Relaxed crystal structures

VCrB2 (P21/m), relaxed in r2SCAN:
{"group": "P2_1/m", "cell": {"a": 5.945, "b": 2.926, "c": 4.219, "beta": 110.76}, "sites": [["V", "2e", 0.0746, 0.25, 0.2952], ["Cr", "2e", 0.5732, 0.25, 0.2914], ["B", "2e", 0.2232, 0.25, 0.8751], ["B", "2e", 0.7126, 0.25, 0.8694]]}

VCr3B8 (R-3m), relaxed in r2SCAN:
{"group": "R-3m", "cell": {"a": 5.826, "c": 19.359}, "sites": [["V", "6c", 0, 0, 0.075], ["Cr", "18h", 0.4981, 0.5019, 0.0739], ["B", "6c", 0, 0, 0.3325], ["B", "18h", 0.4997, 0.5003, 0.334], ["B", "6c", 0, 0, 0.1836], ["B", "18h", 0.4995, 0.5005, 0.182]]}

Cr3MnB8 (R-3m), relaxed in r2SCAN:
{"group": "R-3m", "cell": {"a": 5.812, "c": 19.235}, "sites": [["Mn", "6c", 0, 0, 0.0775], ["Cr", "18h", 0.5002, 0.4998, 0.0738], ["B", "6c", 0, 0, 0.333], ["B", "18h", 0.5001, 0.4999, 0.3336], ["B", "6c", 0, 0, 0.1853], ["B", "18h", 0.5003, 0.4997, 0.1822]]}

Cr3MnB8 (R-3m), no spin, relaxed in r2SCAN:
{"group": "R-3m", "cell": {"a": 5.808, "c": 18.919}, "sites": [["Mn", "6c", 0, 0, 0.0728], ["Cr", "18h", 0.5009, 0.4991, 0.074], ["B", "6c", 0, 0, 0.3327], ["B", "18h", 0.4998, 0.5002, 0.3322], ["B", "6c", 0, 0, 0.183], ["B", "18h", 0.4998, 0.5002, 0.1836]]}

TiCr4B10 (P-6m2), relaxed in r2SCAN:
{"group": "P-6m2", "cell": {"a": 2.932, "c": 15.994}, "sites": [["Ti", "1a", 0, 0, 0], ["Cr", "2g", 0, 0, 0.1908], ["Cr", "2h", "1/3", "2/3", 0.412], ["B", "2h", "1/3", "2/3", 0.1016], ["B", "2i", "2/3", "1/3", 0.1021], ["B", "2h", "1/3", "2/3", 0.2818], ["B", "2g", 0, 0, 0.321], ["B", "1b", 0, 0, 0.5], ["B", "1f", "2/3", "1/3", 0.5]]}
